Relaxed surfaces of TlCuSe2 (I-42d)

Miller indices refer to the conventional cell with roughly a = 5.9 Å, c = 11.8 Å. A slab's termination, or an adsorbate's site, needn't be the most stable one. Unless it was free, the lattice is the bulk crystal's, which may come from another functional.

A (101) slab (12 Cu, 24 Se and 12 Tl atoms), relaxed in r2SCAN+rVV10:
48
Lattice="5.8574 0 0 0 13.1537 0 0 0 30.1338" pbc="T T F"
Tl 3.662 1.566 7.305
Se 5.551 12.218 7.337
Se 4.208 7.183 8.349
Tl 5.426 9.593 8.318
Se 1.203 0.301 8.707
Cu 5.37 5.598 9.53
Se 4.6 3.345 9.64
Cu 2.542 11.912 9.818
Se 1.762 9.75 9.973
Cu 3.106 7.716 10.349
Cu 5.806 1.432 10.446
Se 1.444 6.036 10.82
Se 4.329 12.739 11.038
Tl 2.934 3.901 11.648
Tl 5.829 10.594 11.886
Se 1.139 2.026 12.434
Se 4.118 8.539 12.383
Tl 5.847 6.546 13.042
Tl 2.841 0.096 13.244
Se 4.315 4.507 13.947
Se 1.439 11.099 14.089
Cu 2.896 9.213 14.321
Cu 5.809 2.701 14.414
Se 1.725 7.238 14.998
Se 4.654 0.727 15.136
Cu 2.88 5.263 15.72
Cu 5.824 11.906 15.813
Se 4.367 10.019 16.045
Se 1.387 3.458 16.187
Tl 5.77 7.869 16.89
Tl 2.918 1.419 17.092
Se 4.068 5.939 17.7
Se 1.189 12.579 17.751
Tl 2.9 10.524 18.248
Tl 0.005 4.064 18.486
Se 1.4 8.38 19.096
Se 4.372 1.929 19.314
Cu 2.877 6.533 19.687
Cu 0.177 0.249 19.785
Se 4.69 11.369 20.161
Cu 5.471 9.207 20.316
Se 1.671 4.62 20.494
Cu 2.441 2.367 20.604
Se 4.132 7.664 21.427
Se 1.279 0.782 21.785
Tl 2.497 11.526 21.816
Tl 0.734 6.399 22.829
Se 2.622 8.901 22.796

A (321) slab (14 Cu, 28 Se and 14 Tl atoms), relaxed in r2SCAN+rVV10 with the first 22 atoms held:
56
Lattice="7.1994 0 0 2.485 17.4379 0 0 0 26.418" pbc="T T F"
Cu 1.217 2.799 11.223
Se 6.131 3.515 11.201
Se 4.966 10.497 11.171
Tl 4.868 13.163 11.626
Se 2.362 14.184 11.678
Tl 6.034 6.09 12.028
Cu 2.485 16.454 12.43
Se 3.528 7.019 12.453
Cu 3.651 9.381 12.833
Se 8.565 10.096 12.81
Se 7.399 17.079 12.781
Tl 4.817 2.307 13.235
Se 2.311 3.328 13.287
Tl 8.468 12.671 13.637
Cu 2.434 5.598 14.04
Se 5.961 13.601 14.062
Se 7.348 6.222 14.39
Cu 6.085 15.962 14.442
Se 3.8 16.678 14.419
Tl 7.251 8.889 14.844
Se 4.744 9.91 14.896
Tl 1.217 1.815 15.247
Tl 1.66 4.783 6.785
Se 6.062 4.638 7.7
Se 3.676 7.72 8.053
Se 4.734 0.974 8.519
Cu 5.687 6.702 8.569
Tl 9.271 16.303 8.71
Se 8.12 11.357 8.934
Cu 4.875 3.252 9.17
Tl 3.158 10.074 9.216
Se 2.526 3.776 9.49
Se 6.066 14.451 9.608
Cu 8.097 13.382 10.045
Tl 2.401 6.357 10.079
Se 7.171 7.663 10.122
Tl 5.994 17.08 10.408
Cu 7.299 10.003 10.727
Se 1.012 0.438 10.814
Se 5.929 2.825 15.69
Cu 5.008 12.115 15.738
Se 3.773 5.883 16.033
Se 2.625 12.873 16.018
Tl 9.229 15.56 16.148
Cu 6.073 5.19 16.21
Cu 4.436 1.296 16.644
Se 6.838 16.429 16.712
Tl 3.92 8.429 16.986
Cu 8.098 11.679 17.005
Se 1.38 9.373 17.158
Se 2.461 2.086 17.62
Tl 1.901 4.724 17.626
Se 6.004 11.943 17.899
Cu 6.863 8.11 18.182
Se 6.839 5.831 18.384
Se 5.379 9.768 18.869

A (305) slab (28 Cu, 56 Se and 28 Tl atoms), relaxed in r2SCAN+rVV10:
112
Lattice="5.8574 0 0 0 45.8925 0 0 0 24.9224" pbc="T T F"
Se 1.796 8.868 6.978
Se 1.492 4.848 7.377
Tl 0.266 25.7 7.353
Se 4.13 27.934 7.519
Se 1.338 0.5 7.834
Cu 2.484 6.884 7.814
Se 3.962 23.773 8.025
Tl 2.696 2.717 8.347
Se 4.184 19.28 8.293
Se 1.463 42.029 8.289
Se 4.628 15.367 8.469
Se 4.321 11.368 8.633
Tl 5.278 21.619 8.625
Cu 5.626 29.163 8.643
Tl 3.734 31.726 8.584
Tl 2.745 44.249 8.638
Se 1.9 38.141 8.657
Tl 0.112 9.253 8.893
Se 1.67 34.047 8.925
Cu 5.426 17.473 8.999
Cu 2.706 40.259 9.099
Cu 5.416 13.318 9.229
Se 4.183 7.15 9.417
Cu 2.619 36.061 9.44
Tl 0.045 5.137 9.707
Tl 2.808 27.802 9.812
Se 1.42 30.138 9.81
Cu 0.234 0.741 9.95
Se 4.655 2.683 10.105
Cu 2.858 23.858 10.108
Se 1.647 21.733 10.23
Se 1.289 25.637 10.151
Se 4.851 44.576 10.249
Se 1.46 17.8 10.319
Cu 2.956 19.707 10.294
Cu 0.298 42.512 10.318
Se 4.644 40.622 10.372
Tl 2.961 15.515 10.505
Tl 0.179 38.273 10.648
Se 1.229 13.447 10.849
Tl 2.95 11.295 10.934
Se 4.334 36.222 11.023
Tl 0.181 33.969 11.071
Se 1.394 9.129 11.343
Cu 2.955 7.317 11.472
Se 4.334 31.981 11.553
Se 1.854 5.166 11.699
Cu 5.805 30.12 11.693
Se 1.597 1.189 11.89
Cu 3.074 3.101 11.891
Se 4.607 28.046 11.883
Se 4.297 24.101 12.015
Cu 5.798 25.974 12.063
Tl 5.825 21.886 12.365
Tl 3.106 44.882 12.358
Se 4.052 19.805 12.461
Se 1.402 42.751 12.461
Tl 5.825 17.724 12.557
Tl 3.106 40.62 12.565
Cu 5.798 13.636 12.859
Se 4.297 15.509 12.907
Se 4.607 11.564 13.039
Cu 3.074 36.509 13.031
Se 1.597 38.421 13.033
Cu 5.805 9.49 13.229
Se 1.854 34.444 13.224
Se 4.334 7.629 13.37
Cu 2.955 32.293 13.45
Se 1.394 30.481 13.58
Se 4.334 3.388 13.899
Tl 0.181 5.641 13.851
Tl 2.95 28.315 13.988
Se 1.229 26.163 14.073
Tl 0.179 1.337 14.274
Tl 2.961 24.095 14.417
Cu 2.956 19.903 14.628
Se 1.46 21.81 14.603
Cu 0.298 42.99 14.604
Se 4.644 44.88 14.551
Se 1.647 17.877 14.693
Se 4.851 40.927 14.674
Se 1.289 13.973 14.772
Cu 2.858 15.752 14.814
Se 4.655 36.927 14.817
Cu 0.234 38.869 14.973
Se 1.42 9.472 15.112
Tl 2.808 11.808 15.11
Tl 0.045 34.473 15.215
Cu 2.619 3.549 15.483
Se 4.183 32.46 15.506
Cu 5.416 26.292 15.694
Cu 2.706 45.243 15.824
Cu 5.426 22.137 15.924
Se 1.67 5.563 15.998
Tl 0.112 30.357 16.03
Se 1.9 1.469 16.265
Tl 3.734 7.884 16.339
Cu 5.626 10.447 16.28
Tl 5.278 17.991 16.297
Se 4.321 28.242 16.289
Tl 2.745 41.254 16.284
Se 4.628 24.243 16.454
Se 4.184 20.33 16.629
Tl 2.696 36.893 16.575
Se 1.463 43.474 16.634
Se 3.962 15.837 16.897
Cu 2.484 32.726 17.108
Se 1.338 39.11 17.088
Se 4.13 11.676 17.403
Se 1.492 34.762 17.546
Tl 0.266 13.91 17.569
Se 1.796 30.742 17.944

A (211) slab (8 Cu, 16 Se and 8 Tl atoms), relaxed in r2SCAN+rVV10 with the first 12 atoms held:
32
Lattice="7.1994 0 0 0.0511 10.9749 0 0 0 24.0713" pbc="T T F"
Se 2.311 5.703 10.041
Cu 3.6 0.782 10.479
Se 1.315 1.493 10.561
Cu 2.434 7.838 11.118
Se 0.149 8.404 11.556
Tl 1.217 3.919 11.757
Se 5.91 4.776 12.314
Tl 0 0 12.397
Se 4.693 1.002 12.598
Cu 6.034 7.056 13.036
Se 3.749 7.767 13.118
Cu 4.817 3.137 13.675
Tl 2.689 0.051 7.092
Se 1.437 3.057 7.393
Se 6.939 10.553 7.518
Se 6.088 6.242 8.091
Cu 0.797 4.981 8.381
Cu 7.154 1.694 8.537
Se 4.796 2.056 8.862
Tl 5.991 8.755 9.191
Tl 4.797 4.56 9.743
Se 3.449 9.48 9.71
Se 2.427 3.772 14.153
Tl 3.777 10.155 14.302
Se 1.246 0.153 14.822
Cu 0.666 2.467 14.992
Se 0.121 7.477 15.036
Tl 2.722 6.403 15.538
Cu 6.854 9.632 15.599
Tl 5.776 5.236 15.784
Se 5.734 2.36 15.902
Se 5.212 10.937 16.479

A (110) slab (6 Cu, 12 Se and 6 Tl atoms), relaxed in r2SCAN+rVV10:
24
Lattice="7.1994 0 0 -2.4339 6.7756 0 0 0 25.1387" pbc="T T F"
Se 3.697 2.787 7.249
Se -1.321 5.73 7.212
Tl 3.351 0.282 7.821
Cu 5.738 3.54 8.006
Se 0.225 2.631 9.321
Cu 2.569 3.293 9.272
Tl 4.733 6.716 9.45
Se 2.269 5.655 9.678
Se 3.562 2.352 11.285
Cu 1.173 6.744 11.533
Tl -1.124 3.346 11.583
Se -1.114 6.049 11.716
Se 2.485 6.049 13.423
Tl 2.476 3.346 13.556
Cu 4.773 6.744 13.606
Se -0.038 2.352 13.854
Se -1.331 5.655 15.461
Tl 1.133 6.716 15.689
Se 3.825 2.631 15.817
Cu -1.031 3.293 15.867
Cu 2.138 3.54 17.132
Tl 6.951 0.282 17.318
Se 0.097 2.787 17.89
Se 2.279 5.73 17.926

A (314) slab (14 Cu, 28 Se and 14 Tl atoms), relaxed in r2SCAN+rVV10 with the first 20 atoms held:
56
Lattice="7.1994 0 0 -2.4339 17.8992 0 0 0 24.8818" pbc="T T F"
Se -1.315 13.501 10.481
Se 2.506 15.537 10.974
Tl 1.217 4.468 11.192
Cu 3.6 13.418 11.192
Se -0.098 6.824 11.41
Se -1.094 17.809 11.904
Cu 4.817 6.385 11.976
Se 3.502 8.385 12.049
Tl 0 15.334 11.976
Se 0.123 10.421 12.542
Cu 1.217 8.302 12.76
Tl 3.6 17.251 12.76
Se 4.719 1.708 12.978
Cu 2.434 1.269 13.544
Tl 4.817 10.218 13.544
Se 3.723 12.693 13.471
Se 1.119 3.269 13.617
Se 4.94 5.305 14.11
Cu 6.034 3.186 14.328
Tl 1.217 12.135 14.328
Se 5.89 6.126 7.082
Tl 1.22 11.83 7.088
Se 1.302 14.879 7.341
Se 2.515 7.979 7.853
Se 4.455 17.136 8.144
Cu 6.607 4.344 8.215
Tl -1.02 15.238 8.342
Cu 3.973 6.252 8.413
Se 3.427 0.649 8.742
Tl 0.011 7.68 8.795
Se -1.087 10.174 8.769
Cu 2.243 16.526 8.795
Cu 1.215 0.387 9.526
Se 0.11 2.647 9.507
Tl 3.609 9.652 9.638
Se 2.313 11.968 9.85
Tl 4.681 2.375 10.284
Se 3.74 4.97 10.339
Cu 0.047 11.49 10.402
Se -0.205 14.437 14.524
Tl 2.421 5.268 14.981
Se 1.092 7.58 15.038
Se 3.534 16.052 15.168
Cu 1.226 16.164 15.223
Cu 4.688 13.946 15.268
Se 2.317 0.085 15.634
Cu 2.419 9.216 15.989
Se 4.728 9.306 16.067
Tl 3.895 2.203 16.508
Se 6.69 3.034 16.743
Se 1.135 11.014 16.743
Cu -1.196 11.17 16.738
Tl 6.038 6.404 16.766
Tl 7.116 0.01 17.327
Se 1.698 3.967 17.31
Se 4.611 12.843 17.256

A (103) slab (16 Cu, 32 Se and 16 Tl atoms), relaxed in r2SCAN+rVV10:
64
Lattice="5.8574 0 0 0 21.154 0 0 0 27.4445" pbc="T T F"
Se 2.047 6.705 7.653
Se 4.12 0.319 7.841
Se 1.353 10.642 7.967
Cu 2.625 8.788 8.443
Tl 3.728 17.01 8.414
Se 3.663 5.039 8.614
Cu 0.035 20.399 8.652
Tl 2.434 12.852 8.829
Se 1.312 15.187 8.782
Tl 5.2 2.574 8.919
Tl 5.816 6.584 9.416
Se 1.718 19.186 9.493
Se 4.498 8.926 9.791
Cu 2.93 0.073 9.918
Cu 0.196 10.764 10.046
Se 1.778 2.119 10.446
Se 4.69 12.706 10.428
Cu 2.922 4.218 10.783
Cu 0.058 14.808 10.756
Se 4.356 16.514 11.302
Tl 0.027 18.675 11.5
Se 1.434 5.906 11.616
Tl 2.91 8.175 11.869
Se 4.164 20.822 11.977
Se 1.236 10.295 12.178
Tl 0.091 1.66 12.522
Tl 3.083 12.258 12.568
Se 1.522 14.505 12.646
Se 4.424 3.962 12.679
Cu 2.967 16.327 13.224
Cu 5.829 5.729 13.493
Se 1.76 18.377 13.594
Se 4.689 7.799 13.85
Cu 2.9 20.447 13.951
Cu 0.038 9.849 14.22
Se 1.496 1.061 14.766
Se 4.451 11.671 14.798
Tl 3.02 3.362 14.923
Tl 0.154 13.918 14.877
Se 4.165 15.882 15.266
Se 1.235 5.354 15.467
Tl 5.839 18.001 15.575
Se 4.362 20.27 15.829
Tl 2.956 7.501 15.944
Se 1.428 9.663 16.142
Cu 5.851 0.804 16.661
Cu 2.987 11.368 16.689
Se 4.707 2.903 16.998
Se 1.761 13.47 17.017
Cu 3.124 15.412 17.398
Cu 0.002 4.949 17.526
Se 1.569 17.251 17.653
Se 4.646 6.99 17.951
Tl 2.888 19.592 18.028
Tl 2.271 2.448 18.525
Tl 5.363 13.324 18.615
Se 4.241 10.989 18.663
Cu 2.963 5.778 18.792
Se 0.735 21.137 18.831
Tl 0.799 9.166 19.03
Cu 5.554 17.388 19.002
Se 4.282 15.535 19.477
Se 1.191 4.703 19.604
Se 4.975 19.471 19.792
